Relaxed structures from a DFT study of atomic C adsorbed on Ru(0001) precovered with 3.9 N per nm²

They can include metastable forms and reference structures, such as a clean host or a free molecule. Learned potentials proposed many of the starting structures, and made any amorphous part.

A slab (CN4Ru64), relaxed in rev-vdW-DF2 with the first 32 atoms held:
69
Lattice="10.8425 0 0 -5.4212 9.3898 0 0 0 20" pbc="T T F"
Ru 0 1.565 6
Ru 2.711 1.565 6
Ru 5.421 1.565 6
Ru 8.132 1.565 6
Ru -1.355 3.912 6
Ru 1.355 3.912 6
Ru 4.066 3.912 6
Ru 6.777 3.912 6
Ru -2.711 6.26 6
Ru 0 6.26 6
Ru 2.711 6.26 6
Ru 5.421 6.26 6
Ru -4.066 8.607 6
Ru -1.355 8.607 6
Ru 1.355 8.607 6
Ru 4.066 8.607 6
Ru 1.355 0.783 8.138
Ru 4.066 0.783 8.138
Ru 6.777 0.783 8.138
Ru 9.487 0.783 8.138
Ru 0 3.13 8.138
Ru 2.711 3.13 8.138
Ru 5.421 3.13 8.138
Ru 8.132 3.13 8.138
Ru -1.355 5.477 8.138
Ru 1.355 5.477 8.138
Ru 4.066 5.477 8.138
Ru 6.777 5.477 8.138
Ru -2.711 7.825 8.138
Ru 0 7.825 8.138
Ru 2.711 7.825 8.138
Ru 5.421 7.825 8.138
Ru -1.349 8.592 10.236
Ru -0.008 1.582 10.298
Ru 2.725 1.56 10.296
Ru 5.407 1.565 10.294
Ru 8.14 1.575 10.296
Ru -1.351 3.886 10.282
Ru 1.356 3.899 10.251
Ru 4.071 3.9 10.297
Ru 6.789 3.903 10.251
Ru -2.72 6.271 10.294
Ru 0.007 6.265 10.3
Ru 2.711 6.268 10.286
Ru 5.42 6.264 10.286
Ru -4.053 8.597 10.291
Ru 1.351 8.598 10.293
Ru 4.072 8.607 10.254
Ru 1.343 0.79 12.323
Ru 6.79 0.792 12.319
Ru 4.064 5.489 12.316
Ru 4.067 0.842 12.398
Ru 9.485 0.823 12.398
Ru 2.788 3.09 12.391
Ru 5.352 3.094 12.392
Ru -1.357 5.519 12.392
Ru 1.386 5.55 12.395
Ru 6.743 5.549 12.396
Ru -2.756 7.796 12.414
Ru 0.054 7.792 12.419
Ru 2.648 7.801 12.394
Ru 5.491 7.794 12.391
Ru 0.023 3.101 12.473
Ru 8.112 3.095 12.477
N -1.349 8.606 13.447
C 4.072 8.598 13.434
N -1.349 4.005 13.503
N 1.501 3.963 13.473
N 6.648 3.965 13.474

A slab (CN4Ru64), relaxed in rev-vdW-DF2 with the first 32 atoms held:
69
Lattice="10.8425 0 0 -5.4212 9.3898 0 0 0 20" pbc="T T F"
Ru 0 1.565 6
Ru 2.711 1.565 6
Ru 5.421 1.565 6
Ru 8.132 1.565 6
Ru -1.355 3.912 6
Ru 1.355 3.912 6
Ru 4.066 3.912 6
Ru 6.777 3.912 6
Ru -2.711 6.26 6
Ru 0 6.26 6
Ru 2.711 6.26 6
Ru 5.421 6.26 6
Ru -4.066 8.607 6
Ru -1.355 8.607 6
Ru 1.355 8.607 6
Ru 4.066 8.607 6
Ru 1.355 0.783 8.138
Ru 4.066 0.783 8.138
Ru 6.777 0.783 8.138
Ru 9.487 0.783 8.138
Ru 0 3.13 8.138
Ru 2.711 3.13 8.138
Ru 5.421 3.13 8.138
Ru 8.132 3.13 8.138
Ru -1.355 5.477 8.138
Ru 1.355 5.477 8.138
Ru 4.066 5.477 8.138
Ru 6.777 5.477 8.138
Ru -2.711 7.825 8.138
Ru 0 7.825 8.138
Ru 2.711 7.825 8.138
Ru 5.421 7.825 8.138
Ru 5.424 1.568 10.231
Ru 1.351 3.905 10.244
Ru -2.706 6.261 10.237
Ru 8.125 1.546 10.28
Ru 0.003 1.575 10.301
Ru 2.726 1.561 10.279
Ru -1.336 3.916 10.268
Ru 4.079 3.899 10.292
Ru 6.78 3.913 10.305
Ru -0.01 6.24 10.301
Ru 2.716 6.262 10.288
Ru 5.422 6.261 10.278
Ru -4.057 8.602 10.277
Ru -1.351 8.605 10.297
Ru 1.358 8.612 10.286
Ru 4.062 8.61 10.259
Ru 1.411 0.754 12.324
Ru 4.125 5.45 12.324
Ru 0.051 7.777 12.346
Ru 4.005 0.762 12.403
Ru 6.803 0.762 12.396
Ru 9.48 0.809 12.393
Ru 2.763 3.108 12.384
Ru 8.118 3.081 12.394
Ru 5.422 3.194 12.414
Ru 1.372 5.547 12.396
Ru 6.694 5.475 12.403
Ru 2.634 7.798 12.399
Ru 5.457 7.806 12.382
Ru -2.722 7.911 12.4
Ru 0.024 3.104 12.454
Ru -1.358 5.505 12.475
N 5.421 1.559 13.439
C 4.059 8.589 13.436
N -1.418 3.835 13.507
N 1.489 3.963 13.469
N -2.814 6.349 13.471

A slab (CN4Ru64), relaxed in rev-vdW-DF2 with the first 32 atoms held:
69
Lattice="10.8425 0 0 -5.4212 9.3898 0 0 0 20" pbc="T T F"
Ru 0 1.565 6
Ru 2.711 1.565 6
Ru 5.421 1.565 6
Ru 8.132 1.565 6
Ru -1.355 3.912 6
Ru 1.355 3.912 6
Ru 4.066 3.912 6
Ru 6.777 3.912 6
Ru -2.711 6.26 6
Ru 0 6.26 6
Ru 2.711 6.26 6
Ru 5.421 6.26 6
Ru -4.066 8.607 6
Ru -1.355 8.607 6
Ru 1.355 8.607 6
Ru 4.066 8.607 6
Ru 1.355 0.783 8.138
Ru 4.066 0.783 8.138
Ru 6.777 0.783 8.138
Ru 9.487 0.783 8.138
Ru 0 3.13 8.138
Ru 2.711 3.13 8.138
Ru 5.421 3.13 8.138
Ru 8.132 3.13 8.138
Ru -1.355 5.477 8.138
Ru 1.355 5.477 8.138
Ru 4.066 5.477 8.138
Ru 6.777 5.477 8.138
Ru -2.711 7.825 8.138
Ru 0 7.825 8.138
Ru 2.711 7.825 8.138
Ru 5.421 7.825 8.138
Ru 2.726 1.561 10.246
Ru -1.346 8.61 10.247
Ru -0.005 1.565 10.275
Ru 5.398 1.558 10.312
Ru 8.135 1.574 10.304
Ru -1.362 3.899 10.259
Ru 1.36 3.904 10.286
Ru 4.069 3.901 10.29
Ru 6.791 3.903 10.252
Ru -2.711 6.25 10.296
Ru 0.005 6.271 10.277
Ru 2.715 6.269 10.271
Ru 5.414 6.272 10.284
Ru -4.059 8.608 10.3
Ru 1.355 8.607 10.289
Ru 4.082 8.602 10.252
Ru 6.773 0.789 12.33
Ru 1.405 5.51 12.325
Ru 4.014 5.46 12.319
Ru 1.307 0.798 12.395
Ru 9.487 0.81 12.394
Ru 0.032 3.109 12.384
Ru 5.376 3.113 12.391
Ru 2.71 3.22 12.399
Ru -1.324 5.516 12.384
Ru 6.736 5.545 12.387
Ru -2.743 7.759 12.409
Ru 0.064 7.773 12.402
Ru 2.641 7.782 12.394
Ru 5.489 7.802 12.411
Ru 4.088 0.799 12.483
Ru 8.122 3.096 12.47
C 4.052 8.592 13.436
N 2.626 1.647 13.468
N -1.261 3.952 13.465
N 6.666 3.967 13.471
N -1.32 8.483 13.476

A slab (CN4Ru64), relaxed in rev-vdW-DF2 with the first 32 atoms held:
69
Lattice="10.8425 0 0 -5.4212 9.3898 0 0 0 20" pbc="T T F"
Ru 0 1.565 6
Ru 2.711 1.565 6
Ru 5.421 1.565 6
Ru 8.132 1.565 6
Ru -1.355 3.912 6
Ru 1.355 3.912 6
Ru 4.066 3.912 6
Ru 6.777 3.912 6
Ru -2.711 6.26 6
Ru 0 6.26 6
Ru 2.711 6.26 6
Ru 5.421 6.26 6
Ru -4.066 8.607 6
Ru -1.355 8.607 6
Ru 1.355 8.607 6
Ru 4.066 8.607 6
Ru 1.355 0.783 8.138
Ru 4.066 0.783 8.138
Ru 6.777 0.783 8.138
Ru 9.487 0.783 8.138
Ru 0 3.13 8.138
Ru 2.711 3.13 8.138
Ru 5.421 3.13 8.138
Ru 8.132 3.13 8.138
Ru -1.355 5.477 8.138
Ru 1.355 5.477 8.138
Ru 4.066 5.477 8.138
Ru 6.777 5.477 8.138
Ru -2.711 7.825 8.138
Ru 0 7.825 8.138
Ru 2.711 7.825 8.138
Ru 5.421 7.825 8.138
Ru 0.013 1.56 10.238
Ru 5.429 1.568 10.25
Ru 4.082 3.907 10.241
Ru 2.717 1.559 10.306
Ru 8.136 1.558 10.295
Ru -1.346 3.921 10.312
Ru 1.337 3.906 10.272
Ru 6.75 3.904 10.307
Ru -0.007 6.247 10.281
Ru 5.426 6.246 10.285
Ru -2.7 6.251 10.25
Ru 2.716 6.256 10.282
Ru -4.069 8.623 10.293
Ru -1.362 8.597 10.291
Ru 1.364 8.618 10.27
Ru 4.068 8.62 10.277
Ru 8.118 3.134 12.329
Ru 5.369 7.798 12.318
Ru 2.755 7.86 12.329
Ru 4.025 0.721 12.414
Ru 6.847 0.733 12.4
Ru 9.426 0.743 12.393
Ru 1.412 0.761 12.41
Ru 2.67 3.142 12.391
Ru -0.001 3.154 12.395
Ru 1.39 5.447 12.383
Ru 6.728 5.461 12.389
Ru 4.068 5.568 12.394
Ru -2.748 7.896 12.387
Ru 0.029 7.872 12.382
Ru 5.445 3.146 12.481
Ru -1.37 5.44 12.482
N -0.011 1.551 13.438
N 5.457 1.443 13.473
N 3.981 3.994 13.466
N -2.834 6.312 13.473
C 0.104 6.3 13.466

A slab (N4Ru64), relaxed in rev-vdW-DF2 with the first 32 atoms held:
68
Lattice="10.8425 0 0 -5.4212 9.3898 0 0 0 20" pbc="T T F"
Ru 0 1.565 6
Ru 2.711 1.565 6
Ru 5.421 1.565 6
Ru 8.132 1.565 6
Ru -1.355 3.912 6
Ru 1.355 3.912 6
Ru 4.066 3.912 6
Ru 6.777 3.912 6
Ru -2.711 6.26 6
Ru 0 6.26 6
Ru 2.711 6.26 6
Ru 5.421 6.26 6
Ru -4.066 8.607 6
Ru -1.355 8.607 6
Ru 1.355 8.607 6
Ru 4.066 8.607 6
Ru 1.355 0.783 8.138
Ru 4.066 0.783 8.138
Ru 6.777 0.783 8.138
Ru 9.487 0.783 8.138
Ru 0 3.13 8.138
Ru 2.711 3.13 8.138
Ru 5.421 3.13 8.138
Ru 8.132 3.13 8.138
Ru -1.355 5.477 8.138
Ru 1.355 5.477 8.138
Ru 4.066 5.477 8.138
Ru 6.777 5.477 8.138
Ru -2.711 7.825 8.138
Ru 0 7.825 8.138
Ru 2.711 7.825 8.138
Ru 5.421 7.825 8.138
Ru 5.427 1.566 10.226
Ru 1.352 3.906 10.247
Ru -2.703 6.26 10.241
Ru 0.004 1.573 10.287
Ru 2.722 1.56 10.277
Ru 8.126 1.552 10.279
Ru -1.332 3.913 10.275
Ru 4.078 3.907 10.286
Ru 6.776 3.915 10.305
Ru -0.006 6.237 10.311
Ru 2.716 6.261 10.274
Ru 5.424 6.266 10.271
Ru -4.057 8.599 10.273
Ru -1.355 8.61 10.299
Ru 1.358 8.609 10.28
Ru 4.058 8.609 10.271
Ru 1.368 0.732 12.33
Ru 9.492 0.736 12.332
Ru 4.124 5.503 12.327
Ru 0.052 7.787 12.341
Ru 2.698 7.827 12.338
Ru 5.372 7.86 12.318
Ru 6.856 0.734 12.401
Ru 4.009 0.765 12.405
Ru 2.759 3.118 12.382
Ru 8.104 3.078 12.39
Ru 5.422 3.194 12.412
Ru 6.685 5.479 12.396
Ru 1.382 5.569 12.403
Ru -2.726 7.92 12.394
Ru 0.021 3.093 12.453
Ru -1.361 5.506 12.47
N 5.446 1.547 13.42
N -1.424 3.833 13.489
N 1.478 3.967 13.456
N -2.82 6.354 13.456
